Relaxed surfaces of SrNiH3 (P63/mmc)

Miller indices refer to the conventional cell with roughly a = 5.2 Å, c = 13.0 Å. A slab's termination, or an adsorbate's site, needn't be the most stable one. Unless it was free, the lattice is the bulk crystal's, which may come from another functional.

A (10-10) slab (54 H, 18 Ni and 18 Sr atoms), relaxed in r2SCAN with the first 34 atoms held:
90
Lattice="5.1861 0 0 0 12.9566 0 0 0 28.8738" pbc="T T F"
H 1.307 1.055 12.191
H 3.879 1.055 12.191
H 1.307 5.424 12.191
H 3.879 5.424 12.191
H 2.593 3.239 12.714
Ni 0 0 12.946
Sr 0 3.239 12.946
Ni 0 6.478 12.946
Sr 0 9.717 12.946
H 2.593 9.717 13.177
H 1.307 7.533 13.7
H 3.879 7.533 13.7
H 1.307 11.902 13.7
H 3.879 11.902 13.7
Sr 2.593 1.081 14.443
Sr 2.593 5.397 14.443
Ni 2.593 8.498 14.443
Ni 2.593 10.937 14.443
H 0 1.055 14.455
H 0 5.424 14.455
H 1.497 9.717 15.076
H 3.689 9.717 15.076
H 1.096 3.239 15.307
H 4.09 3.239 15.307
Ni 0 2.02 15.94
Ni 0 4.459 15.94
H 2.593 7.533 15.928
Sr 0 7.559 15.94
Sr 0 11.876 15.94
H 2.593 11.902 15.928
H 1.286 1.055 16.683
H 3.9 1.055 16.683
H 1.286 5.424 16.683
H 3.9 5.424 16.683
H 3.309 0.907 7.79
H 1.877 5.572 7.79
Sr 2.593 3.239 8.373
Sr 2.593 9.717 8.409
H 0 3.239 8.453
Ni 2.596 6.531 8.793
H 0 9.717 8.78
Ni 2.591 12.904 8.793
H 3.808 7.548 9.267
H 1.297 7.621 9.299
H 3.889 11.814 9.299
H 1.378 11.887 9.267
Sr 5.147 1.039 9.735
Sr 0.039 5.439 9.735
Ni 0.006 8.503 9.963
Ni 5.18 10.932 9.963
H 2.535 1.049 10.089
H 2.651 5.43 10.089
H 4.109 9.643 10.577
H 1.077 9.792 10.577
H 3.651 3.222 10.828
H 1.535 3.256 10.828
H 0 7.549 11.417
H 0 11.886 11.417
Ni 2.581 2.018 11.458
Ni 2.605 4.46 11.458
Sr 2.591 7.566 11.499
Sr 2.595 11.869 11.499
H 0 3.239 17.173
Sr 2.593 3.239 17.356
Ni 2.601 6.512 17.427
Ni 2.585 12.923 17.427
Sr 2.593 9.717 17.456
H 0 9.717 17.812
H 1.317 7.543 18.182
H 3.882 7.553 18.182
H 1.304 11.882 18.182
H 3.869 11.892 18.182
H 2.542 0.982 18.814
H 2.644 5.496 18.814
Sr 5.162 1.151 19.047
Sr 0.024 5.327 19.047
Ni 0 8.493 18.992
Ni 0 10.942 18.992
H 1.098 9.705 19.616
H 4.088 9.73 19.616
H 1.455 3.1 19.71
H 3.731 3.378 19.71
Ni 2.641 2.068 20.093
Ni 2.545 4.41 20.093
H 5.167 7.534 20.285
H 0.019 11.901 20.285
Sr 2.59 7.522 20.41
Sr 2.596 11.913 20.41
H 3.483 1.138 20.99
H 1.703 5.34 20.99

A (10-10) slab (54 H, 18 Ni and 18 Sr atoms), relaxed in r2SCAN:
90
Lattice="5.1861 0 0 0 12.9566 0 0 0 28.6425" pbc="T T F"
H 0.925 3.239 7.903
H 4.261 3.239 7.903
Sr 0 7.25 8.097
Sr 0 12.185 8.097
H 2.593 7.457 8.432
H 2.593 11.978 8.432
Ni 0 2.087 8.636
Ni 0 4.391 8.636
H 1.219 1.094 9.084
H 3.967 1.094 9.084
H 1.219 5.384 9.084
H 3.967 5.384 9.084
H 0 9.717 9.607
Sr 2.593 9.717 9.633
Sr 2.593 3.239 9.714
Ni 2.593 6.495 9.752
Ni 2.593 12.94 9.752
H 0 3.239 10.004
H 1.225 7.524 10.455
H 3.961 7.524 10.455
H 1.225 11.911 10.455
H 3.961 11.911 10.455
Ni 0 8.534 10.985
Ni 0 10.901 10.985
H 2.593 0.923 11.14
H 2.593 5.556 11.14
Sr 0 1.083 11.377
Sr 0 5.396 11.377
H 1.074 9.717 11.667
H 4.112 9.717 11.667
H 1.535 3.239 12.351
H 3.651 3.239 12.351
Sr 2.593 7.547 12.732
Sr 2.593 11.888 12.732
Ni 2.593 2.045 12.985
Ni 2.593 4.433 12.985
H 0 7.421 12.979
H 0 12.014 12.979
H 1.356 1.072 13.585
H 3.83 1.072 13.585
H 1.356 5.406 13.585
H 3.83 5.406 13.585
Sr 0 9.717 14.173
Ni 0 0 14.321
H 2.593 3.239 14.315
Ni 0 6.478 14.321
H 2.593 9.717 14.328
Sr 0 3.239 14.469
H 1.356 7.551 15.057
H 3.83 7.551 15.057
H 1.356 11.884 15.057
H 3.83 11.884 15.057
H 0 0.942 15.664
H 0 5.536 15.664
Ni 2.593 8.523 15.658
Ni 2.593 10.912 15.658
Sr 2.593 1.069 15.911
Sr 2.593 5.41 15.911
H 1.535 9.717 16.291
H 3.651 9.717 16.291
H 1.074 3.239 16.976
H 4.112 3.239 16.976
Sr 0 7.561 17.266
Sr 0 11.874 17.266
H 2.593 7.401 17.502
H 2.593 12.034 17.502
Ni 0 2.056 17.657
Ni 0 4.422 17.657
H 1.225 1.045 18.187
H 3.961 1.045 18.187
H 1.225 5.433 18.187
H 3.961 5.433 18.187
H 0 9.717 18.639
Ni 2.593 0.017 18.891
Ni 2.593 6.462 18.891
Sr 2.593 9.717 18.928
H 0 3.239 19.036
Sr 2.593 3.239 19.009
H 1.219 7.572 19.559
H 3.967 7.572 19.559
H 1.219 11.863 19.559
H 3.967 11.863 19.559
Ni 0 8.565 20.006
Ni 0 10.87 20.006
H 2.593 0.979 20.21
H 2.593 5.5 20.21
Sr 0 0.771 20.545
Sr 0 5.707 20.545
H 0.925 9.717 20.74
H 4.261 9.717 20.74

A (10-11) slab (54 H, 18 Ni and 18 Sr atoms), relaxed in r2SCAN with the first 33 atoms held:
90
Lattice="5.1861 0 0 2.593 13.713 0 0 0 27.7799" pbc="T T F"
H 5.186 12.744 11.593
Sr 2.593 12.773 11.59
Ni 2.593 4.65 11.944
Sr 5.186 10.24 12.297
H 2.593 10.269 12.294
Sr 5.186 3.138 13.004
H 2.593 3.159 13.024
H 1.286 5.399 13.002
H 3.9 5.399 13.002
Sr 2.593 7.711 13.004
H 1.497 0.816 13.114
H 3.689 0.816 13.114
H 5.186 7.635 13.223
Ni 5.186 13.17 13.312
H 3.9 12.015 13.698
H 6.472 12.015 13.698
Ni 5.186 6.068 14.02
Ni 2.593 1.761 14.111
Ni 2.593 10.771 14.065
H 3.9 9.527 14.433
H 6.472 9.527 14.433
Ni 5.186 8.372 14.818
H 2.593 0.194 14.908
H 4.09 7.013 15.017
H 6.282 7.013 15.017
Sr 5.186 0.119 15.126
H 1.307 2.43 15.129
H 3.879 2.43 15.129
Sr 2.593 4.691 15.127
H 5.186 4.67 15.107
H 2.593 11.273 15.836
Sr 5.186 11.302 15.834
Ni 5.186 3.179 16.187
Sr 2.593 12.104 8.048
H 5.186 11.74 8.209
Ni 5.186 6.237 8.452
Sr 2.593 4.566 8.6
H 1.458 6.879 8.623
H 3.728 6.879 8.623
Sr 5.186 9.21 8.646
H 2.593 9.694 8.691
H 5.186 4.634 8.827
H 1.004 2.267 8.979
H 4.182 2.267 8.979
Ni 5.186 1 9.364
H 3.799 13.605 9.52
H 6.573 13.605 9.52
Ni 2.593 7.451 9.775
Ni 5.186 12.191 9.811
Ni 5.186 3.307 9.881
H 3.87 11.044 10.167
H 6.502 11.044 10.167
Ni 2.593 9.891 10.341
H 3.636 8.521 10.583
H 6.736 8.521 10.583
Sr 2.593 1.586 10.834
H 5.186 1.781 10.871
H 1.308 3.944 10.865
H 3.878 3.944 10.865
H 2.593 6.102 10.885
Sr 5.186 6.186 10.988
Sr 2.593 8.775 16.499
H 5.186 8.844 16.576
H 5.186 1.74 17.171
H 1.259 3.9 17.243
H 3.927 3.9 17.243
Sr 2.593 1.677 17.254
H 2.593 5.992 17.298
Sr 5.186 6.269 17.306
H 3.626 13.012 17.498
H 6.746 13.012 17.498
Ni 2.593 11.624 17.728
H 3.874 10.52 17.936
H 6.498 10.52 17.936
Ni 5.186 0.346 18.296
Ni 2.593 4.545 18.271
Ni 5.186 9.399 18.293
H 3.788 7.963 18.597
H 6.584 7.963 18.597
Ni 2.593 6.857 18.769
H 1.185 0.906 19.211
H 4.001 0.906 19.211
H 2.593 3.262 19.194
H 1.58 5.61 19.173
H 3.606 5.61 19.173
Sr 5.186 3.191 19.381
H 2.593 11.873 19.38
Sr 5.186 12.401 19.43
H 5.186 9.877 19.878
Sr 2.593 9.485 20.067

A (10-12) slab (54 H, 18 Ni and 18 Sr atoms), relaxed in r2SCAN:
90
Lattice="5.1861 0 0 0 15.7658 0 0 0 26.4745" pbc="T T F"
H 0 2.63 7.431
Sr 2.593 5.555 7.645
H 0 5.63 7.716
Sr 0 8.462 7.831
H 2.593 8.103 7.893
Ni 0 3.873 8.3
Sr 2.593 1.853 8.52
H 1.121 15.613 8.579
H 4.065 15.613 8.579
H 1.128 4.439 9.381
H 4.058 4.439 9.381
Ni 0 5.863 9.433
H 1.237 6.978 9.588
H 3.949 6.978 9.588
Ni 2.593 8.121 9.567
Ni 0 0.097 9.655
H 1.213 9.468 9.688
H 3.973 9.468 9.688
Ni 0 10.561 9.824
H 1.005 11.869 9.788
H 4.181 11.869 9.788
Sr 2.593 14.112 9.92
H 0 14.178 10.343
H 1.255 0.597 10.684
H 3.931 0.597 10.684
Ni 0 12.638 10.941
Sr 0 2.918 11.214
H 2.593 2.675 11.411
Sr 2.593 5.548 11.353
H 2.593 8.114 11.39
Sr 2.593 10.742 11.433
Sr 0 8.138 11.54
H 0 10.956 11.483
H 0 5.583 11.605
Ni 2.593 1.011 11.819
H 1.328 13.009 12.05
H 3.858 13.009 12.05
H 2.593 15.179 12.473
Sr 0 15.167 12.595
H 1.486 1.69 13.049
H 3.7 1.69 13.049
Ni 2.593 3.011 13.182
H 1.357 4.216 13.18
H 3.829 4.216 13.18
Ni 0 5.53 13.237
Ni 2.593 13.413 13.237
H 1.357 6.845 13.295
H 3.829 6.845 13.295
Ni 2.593 8.05 13.293
H 1.486 9.371 13.425
H 3.7 9.371 13.425
Sr 0 11.659 13.879
H 2.593 11.647 14.001
H 1.328 13.817 14.425
H 3.858 13.817 14.425
Ni 2.593 10.05 14.655
Sr 0 2.922 14.935
H 0 5.477 14.87
H 0 0.105 14.991
Sr 2.593 0.319 15.041
H 2.593 2.946 15.085
Sr 2.593 5.512 15.122
H 2.593 8.385 15.064
Sr 0 8.142 15.26
Ni 0 14.188 15.533
H 1.255 10.463 15.79
H 3.931 10.463 15.79
H 0 12.648 16.131
Sr 2.593 12.715 16.554
Ni 0 0.499 16.65
H 1.005 14.957 16.687
H 4.181 14.957 16.687
H 1.213 1.593 16.787
H 3.973 1.593 16.787
Ni 0 10.963 16.82
Ni 2.593 2.94 16.907
H 1.237 4.082 16.886
H 3.949 4.082 16.886
Ni 0 5.198 17.042
H 1.128 6.622 17.094
H 4.058 6.622 17.094
H 1.121 11.213 17.895
H 4.065 11.213 17.895
Sr 2.593 9.208 17.954
Ni 0 7.188 18.175
Sr 0 2.598 18.643
H 2.593 2.957 18.582
H 0 5.431 18.759
Sr 2.593 5.506 18.829
H 0 8.43 19.043

A (0001) slab (36 H, 12 Ni and 12 Sr atoms), relaxed in r2SCAN:
60
Lattice="5.1861 0 0 0 8.9825 0 0 0 28.3566" pbc="T T F"
Ni 0 0.055 8.49
Sr 2.593 7.451 8.482
H 1.407 0.822 8.62
H 3.779 0.822 8.62
Sr 0 3.054 8.61
H 0 7.431 8.688
H 2.593 2.906 8.868
H 1.212 5.32 8.876
H 3.974 5.32 8.876
Ni 2.593 1.511 9.661
Ni 0 5.999 9.689
H 2.593 0.303 10.872
Sr 2.593 4.497 10.867
H 1.037 6.588 10.928
H 4.15 6.588 10.928
Sr 0 0.004 11.038
H 1.525 2.121 10.965
H 3.661 2.121 10.965
H 0 4.728 11.01
Ni 2.593 1.518 12.145
Ni 0 5.97 12.166
H 1.338 0.769 13.113
H 3.848 0.769 13.113
Sr 0 2.995 13.096
H 2.593 2.999 13.091
H 1.287 5.255 13.093
H 3.899 5.255 13.093
H 0 7.449 13.127
Sr 2.593 7.489 13.099
Ni 2.593 4.499 14.132
Ni 0 8.975 14.224
H 1.255 3.722 15.243
H 3.931 3.722 15.243
H 2.593 6.025 15.229
H 0 1.492 15.265
Sr 2.593 1.496 15.26
Sr 0 5.985 15.258
H 1.306 8.219 15.263
H 3.88 8.219 15.263
Ni 0 2.973 16.212
Ni 2.593 7.504 16.191
Sr 2.593 4.487 17.319
H 2.593 8.746 17.347
H 1.068 2.37 17.392
H 4.118 2.37 17.392
H 1.556 6.885 17.428
H 3.63 6.885 17.428
H 0 4.188 17.485
Sr 0 8.977 17.489
Ni 0 2.981 18.695
Ni 2.593 7.475 18.668
H 0 1.585 19.488
H 1.381 8.154 19.48
H 3.805 8.154 19.48
Sr 2.593 1.437 19.747
H 1.186 3.669 19.737
H 4 3.669 19.737
H 2.593 6.043 19.668
Ni 2.593 4.436 19.867
Sr 0 6.023 19.875

A (20-23) slab (108 H, 36 Ni and 36 Sr atoms), relaxed in r2SCAN with the first 73 atoms held:
180
Lattice="5.1861 0 0 2.593 29.2069 0 0 0 29.0274" pbc="T T F"
H 4.09 21.207 11.921
H 6.282 21.207 11.921
Ni 5.186 22.581 11.922
Sr 2.593 6.55 12.023
H 5.186 6.443 12.228
Ni 2.593 0.503 12.254
Ni 5.186 17.243 12.521
Ni 5.186 4.777 12.789
H 5.186 28.044 12.814
Sr 2.593 27.937 13.019
Ni 5.186 11.906 13.121
H 4.09 13.28 13.122
H 6.282 13.28 13.122
H 1.286 10.707 13.335
H 3.9 10.707 13.335
H 1.307 1.016 13.358
H 3.879 1.016 13.358
Sr 2.593 15.594 13.351
H 5.186 15.612 13.373
H 2.593 25.303 13.35
Sr 5.186 25.332 13.352
Ni 2.593 9.424 13.518
H 5.186 3.236 13.662
Sr 2.593 3.254 13.684
H 1.286 8.14 13.7
H 3.9 8.14 13.7
H 3.879 17.831 13.677
H 6.493 17.831 13.677
Sr 2.593 22.723 13.683
H 5.186 22.751 13.685
H 1.096 5.567 13.913
H 4.09 5.567 13.913
Ni 5.186 6.941 13.914
Sr 5.186 20.117 14.016
Ni 5.186 14.07 14.246
H 2.593 20.011 14.221
Ni 5.186 1.604 14.514
H 5.186 12.404 14.807
Ni 2.593 18.345 14.781
Sr 2.593 12.298 15.012
Ni 2.593 25.474 15.113
H 3.689 26.848 15.114
H 6.683 26.848 15.114
H 2.593 9.663 15.343
Sr 5.186 9.692 15.344
H 3.879 24.275 15.327
H 6.493 24.275 15.327
Sr 5.186 29.161 15.343
H 3.9 14.584 15.35
H 6.472 14.584 15.35
H 2.593 29.179 15.366
Ni 5.186 22.991 15.51
H 1.307 2.192 15.67
H 3.879 2.192 15.67
Sr 2.593 7.083 15.675
H 5.186 7.112 15.677
H 2.593 16.803 15.654
Sr 5.186 16.821 15.677
H 3.879 21.707 15.693
H 6.493 21.707 15.693
H 3.689 19.135 15.905
H 6.683 19.135 15.905
Ni 2.593 20.509 15.906
Sr 5.186 4.478 16.008
H 2.593 4.371 16.213
Ni 2.593 27.638 16.239
Ni 2.593 15.171 16.506
Ni 2.593 2.705 16.774
H 2.593 25.972 16.799
Sr 5.186 25.865 17.004
Ni 2.593 9.834 17.106
H 1.497 11.208 17.107
H 3.689 11.208 17.107
Sr 2.593 11.577 7.788
H 1.425 6.431 7.937
H 3.761 6.431 7.937
H 5.186 11.145 7.901
Sr 5.186 8.561 8.004
H 2.593 9.145 8.133
Ni 2.593 6.805 8.926
H 1.577 15.285 9.216
H 3.609 15.285 9.216
Ni 2.593 13.989 9.437
Sr 5.186 17.712 9.366
Sr 5.186 5.129 9.493
Ni 5.186 11.385 9.545
H 1.401 12.867 9.454
H 3.785 12.867 9.454
H 2.593 17.606 9.543
H 1.568 7.695 9.835
H 3.618 7.695 9.835
Ni 2.593 9.14 9.797
H 1.306 10.245 9.751
H 3.88 10.245 9.751
Sr 5.186 24.998 9.754
H 2.593 5.116 9.855
H 3.994 19.931 9.868
H 6.378 19.931 9.868
H 2.593 24.622 9.858
Sr 2.593 22.099 10.035
Ni 2.593 16.201 10.262
H 5.186 22.375 10.251
Ni 2.593 3.78 10.822
Ni 5.186 20.389 10.834
Sr 5.186 14.357 10.966
H 2.593 14.63 11.017
Sr 5.186 1.898 11.231
H 4.179 28.865 11.177
H 6.194 28.865 11.177
H 5.186 11.7 11.33
H 3.968 26.401 11.346
H 6.404 26.401 11.346
Ni 5.186 27.519 11.305
H 2.593 2.2 11.384
Sr 2.593 11.761 11.411
H 3.926 16.69 11.372
H 6.446 16.69 11.372
Ni 2.593 24.96 11.484
H 1.206 4.24 11.724
H 3.98 4.24 11.724
Sr 5.186 9.146 11.691
H 2.593 9.187 11.717
H 5.186 18.801 11.75
Sr 2.593 18.882 11.699
H 3.907 23.763 11.739
H 6.465 23.763 11.739
Sr 5.186 13.514 17.227
H 5.186 23.223 17.221
H 1.322 8.632 17.31
H 3.864 8.632 17.31
Sr 2.593 23.266 17.347
H 3.799 28.172 17.303
H 6.573 28.172 17.303
H 2.593 13.548 17.372
H 2.593 1 17.649
Ni 5.186 7.423 17.562
Sr 5.186 20.653 17.623
Ni 2.593 4.893 17.723
H 1.37 6.006 17.678
H 3.816 6.006 17.678
H 3.875 15.704 17.672
H 6.497 15.704 17.672
H 2.593 20.711 17.71
Sr 5.186 1.307 17.798
H 1.586 3.545 17.85
H 3.6 3.545 17.85
H 5.186 17.84 17.982
Sr 2.593 18.044 18.054
Ni 5.186 28.629 18.206
Ni 2.593 11.992 18.272
Ni 5.186 16.201 18.741
H 2.593 10.189 18.762
Sr 5.186 10.243 19.003
H 5.186 7.725 19.202
H 4.165 24.695 19.216
H 6.207 24.695 19.216
H 5.186 27.288 19.17
Sr 2.593 7.374 19.277
H 3.908 22.157 19.298
H 6.464 22.157 19.298
Ni 5.186 23.262 19.304
H 1.441 12.459 19.444
H 3.745 12.459 19.444
Ni 2.593 21.017 19.493
Sr 2.593 27.287 19.538
H 5.186 14.741 19.587
Ni 5.186 18.406 19.579
H 3.993 19.528 19.58
H 6.379 19.528 19.58
Ni 5.186 13.109 19.751
Sr 2.593 14.758 19.808
H 4.175 17.098 19.786
H 6.197 17.098 19.786
Ni 5.186 25.616 20.102
H 5.186 23.237 20.976
Sr 2.593 23.851 21.047
H 2.593 21.248 21.141
H 4.018 25.992 21.091
H 6.354 25.992 21.091
Sr 5.186 20.811 21.249

A (11-20) slab (72 H, 24 Ni and 24 Sr atoms), relaxed in r2SCAN:
120
Lattice="8.9825 0 0 0 12.9566 0 0 0 25.7517" pbc="T T F"
H 5.23 1.1 7.957
H 5.23 5.378 7.957
H 3.753 7.578 7.957
H 3.753 11.857 7.957
H 6.109 3.239 8.08
H 2.874 9.717 8.08
Sr 2.881 0.958 8.82
Sr 8.576 3.239 8.844
Sr 2.881 5.521 8.82
Sr 6.102 7.436 8.82
Sr 0.406 9.717 8.844
Sr 6.102 11.999 8.82
H 7.743 0.913 9.011
H 7.743 5.566 9.011
H 1.239 7.391 9.011
H 1.239 12.044 9.011
Ni 5.589 2.08 9.109
H 4.222 3.239 9.113
Ni 5.589 4.398 9.109
Ni 3.393 8.559 9.109
H 4.761 9.717 9.113
Ni 3.393 10.876 9.109
Ni 0 0 9.266
Ni 0 6.478 9.266
H 6.3 3.239 10.115
H 2.683 9.717 10.115
H 5.126 1.031 10.32
H 5.126 5.448 10.32
H 3.857 7.509 10.32
H 3.857 11.926 10.32
H 0.73 1.08 10.35
H 1.935 3.239 10.44
H 0.73 5.398 10.35
H 8.253 7.559 10.35
H 7.047 9.717 10.44
H 8.253 11.876 10.35
Ni 1.394 2.021 11.538
H 0.089 3.239 11.512
Ni 1.394 4.457 11.538
Ni 7.589 8.5 11.538
H 8.894 9.717 11.512
Ni 7.589 10.935 11.538
Ni 4.491 0 11.593
H 2.896 1.077 11.561
Sr 7.418 1.069 11.577
Sr 4.29 3.239 11.613
H 2.896 5.401 11.561
Sr 7.418 5.409 11.577
Ni 4.491 6.478 11.593
Sr 1.564 7.548 11.577
H 6.087 7.555 11.561
Sr 4.693 9.717 11.613
Sr 1.564 11.887 11.577
H 6.087 11.88 11.561
H 1.956 3.239 12.604
H 7.026 9.717 12.604
H 0.695 1.046 12.862
H 5.186 1.046 12.89
H 0.695 5.432 12.862
H 5.186 5.432 12.89
H 3.796 7.525 12.89
H 8.288 7.525 12.862
H 3.796 11.91 12.89
H 8.288 11.91 12.862
H 6.448 3.239 13.148
H 2.535 9.717 13.148
Sr 8.781 3.239 14.139
Sr 0.201 9.717 14.139
Ni 0 0 14.158
Sr 2.927 1.069 14.175
H 7.387 1.077 14.19
Ni 5.885 2.021 14.214
H 4.58 3.239 14.24
Ni 5.885 4.457 14.214
Sr 2.927 5.409 14.175
H 7.387 5.401 14.19
Ni 0 6.478 14.158
Sr 6.056 7.548 14.175
H 1.595 7.555 14.19
Ni 3.097 8.5 14.214
H 4.403 9.717 14.24
Ni 3.097 10.935 14.214
H 1.595 11.88 14.19
Sr 6.056 11.887 14.175
H 6.426 3.239 15.312
H 2.556 9.717 15.312
H 0.634 1.031 15.431
H 5.221 1.08 15.402
H 0.634 5.448 15.431
H 5.221 5.398 15.402
H 8.348 7.509 15.431
H 3.761 7.559 15.402
H 3.761 11.876 15.402
H 8.348 11.926 15.431
H 1.808 3.239 15.637
H 7.174 9.717 15.637
Ni 4.491 0 16.486
Ni 4.491 6.478 16.486
Ni 1.098 2.08 16.643
H 8.713 3.239 16.639
Ni 1.098 4.398 16.643
Ni 7.885 8.559 16.643
H 0.269 9.717 16.639
Ni 7.885 10.876 16.643
H 3.252 0.913 16.741
H 3.252 5.566 16.741
H 5.73 7.391 16.741
H 5.73 12.044 16.741
Sr 7.372 0.958 16.932
Sr 4.085 3.239 16.908
Sr 7.372 5.521 16.932
Sr 1.61 7.436 16.932
Sr 4.897 9.717 16.908
Sr 1.61 11.999 16.932
H 1.618 3.239 17.672
H 7.365 9.717 17.672
H 0.738 1.1 17.795
H 0.738 5.378 17.795
H 8.244 7.578 17.795
H 8.244 11.857 17.795

A (20-21) slab (90 H, 30 Ni and 30 Sr atoms), relaxed in r2SCAN with the first 61 atoms held:
150
Lattice="5.1861 0 0 2.593 26.2996 0 0 0 27.5842" pbc="T T F"
Ni 2.593 24.766 11.579
H 1.307 3.939 11.762
H 3.879 3.939 11.762
H 2.593 17.086 11.78
Sr 5.186 17.062 11.764
H 2.593 1.697 11.905
Sr 5.186 1.658 12.133
Sr 2.593 10.423 12.132
H 5.186 10.451 12.125
H 3.9 23.598 12.143
H 6.472 23.598 12.143
H 1.497 14.788 12.247
H 3.689 14.788 12.247
Ni 5.186 20.117 12.293
Ni 5.186 4.849 12.686
Ni 2.593 13.478 12.662
Ni 5.186 22.52 12.71
Ni 2.593 15.881 13.078
H 4.09 21.21 13.125
H 6.282 21.21 13.125
Sr 5.186 8.041 13.239
H 1.307 12.4 13.229
H 3.879 12.4 13.229
H 2.593 25.547 13.246
Sr 5.186 25.575 13.239
H 2.593 8.001 13.467
H 1.307 5.759 13.609
H 3.879 5.759 13.609
Sr 2.593 18.936 13.608
H 5.186 18.912 13.592
Ni 5.186 11.232 13.792
Sr 2.593 3.528 13.976
H 5.186 3.552 13.992
H 3.879 16.705 13.975
H 6.493 16.705 13.975
H 2.593 14.463 14.117
Sr 5.186 14.424 14.345
Sr 2.593 23.189 14.345
H 5.186 23.217 14.338
H 1.307 10.064 14.355
H 3.879 10.064 14.355
H 1.096 1.254 14.459
H 4.09 1.254 14.459
Ni 2.593 6.584 14.506
Ni 2.593 8.987 14.922
Ni 5.186 17.616 14.898
Ni 2.593 26.244 14.875
Ni 5.186 2.348 15.291
H 1.497 7.677 15.338
H 3.689 7.677 15.338
H 3.879 25.167 15.441
H 6.493 25.167 15.441
Sr 2.593 12.042 15.452
H 5.186 12.014 15.459
Sr 5.186 20.807 15.452
H 2.593 20.768 15.679
H 2.593 5.379 15.804
Sr 5.186 5.403 15.821
H 3.879 18.526 15.822
H 6.493 18.526 15.822
Ni 5.186 23.999 16.005
Sr 5.186 11.531 7.635
H 2.593 11.166 7.898
H 4.268 15.55 7.998
H 6.104 15.55 7.998
Ni 5.186 14.292 8.539
H 5.186 9.287 8.714
Sr 2.593 8.759 8.774
H 3.969 13.228 8.844
H 6.404 13.228 8.844
Ni 5.186 16.574 8.922
Sr 5.186 19.514 9.011
H 1.183 6.59 9.337
H 4.003 6.59 9.337
Ni 2.593 11.932 9.375
H 2.593 19.653 9.385
Sr 5.186 4.295 9.529
H 3.96 17.469 9.567
H 6.412 17.469 9.567
H 2.593 4.243 9.72
Sr 2.593 15.229 9.769
H 1.284 10.862 9.926
H 3.902 10.862 9.926
Sr 5.186 24.161 9.854
H 5.186 15.191 10.049
H 1.577 1.933 10.093
H 3.609 1.933 10.093
Ni 5.186 7.3 10.143
H 2.593 23.969 10.143
Ni 5.186 9.797 10.309
Ni 2.593 18.444 10.485
Ni 2.593 0.722 10.643
Ni 2.593 3.103 10.822
H 1.034 8.46 10.768
H 4.152 8.46 10.768
H 2.593 12.738 10.998
Sr 2.593 21.575 11.036
H 3.958 25.976 11.03
H 6.414 25.976 11.03
Sr 5.186 12.825 11.064
H 5.186 21.581 11.192
Sr 2.593 6.134 11.384
H 3.936 19.296 11.415
H 6.436 19.296 11.415
H 5.186 6.09 11.487
Sr 2.593 16.287 16.091
H 1.251 3.167 16.168
H 3.935 3.167 16.168
H 5.186 16.38 16.163
H 5.186 0.877 16.396
Sr 2.593 0.885 16.547
Sr 5.186 9.654 16.518
H 2.593 9.731 16.589
H 3.819 22.778 16.564
H 6.553 22.778 16.564
Ni 2.593 19.347 16.737
H 4.142 14.035 16.862
H 6.23 14.035 16.862
Ni 2.593 21.729 16.95
Ni 2.593 4.015 17.1
Ni 5.186 12.719 17.328
H 5.186 24.793 17.442
H 5.186 7.271 17.528
Ni 5.186 15.223 17.485
H 3.602 20.499 17.486
H 6.77 20.499 17.486
H 1.276 11.605 17.679
H 3.91 11.605 17.679
Sr 2.593 24.595 17.732
Sr 2.593 7.227 17.808
H 1.228 4.986 18.016
H 3.958 4.986 18.016
H 2.593 18.177 17.973
H 2.593 2.804 18.199
Ni 2.593 10.512 18.215
Sr 5.186 18.283 18.188
H 4.051 15.985 18.518
H 6.321 15.985 18.518
Sr 5.186 2.943 18.57
Ni 2.593 16.649 18.598
Ni 5.186 5.88 18.66
H 1.219 9.224 18.729
H 3.967 9.224 18.729
H 5.186 13.172 18.933
Sr 2.593 13.666 18.876
Ni 5.186 8.162 19.033
H 0.918 6.906 19.579
H 4.268 6.906 19.579
H 2.593 11.237 19.715
Sr 5.186 10.899 19.954
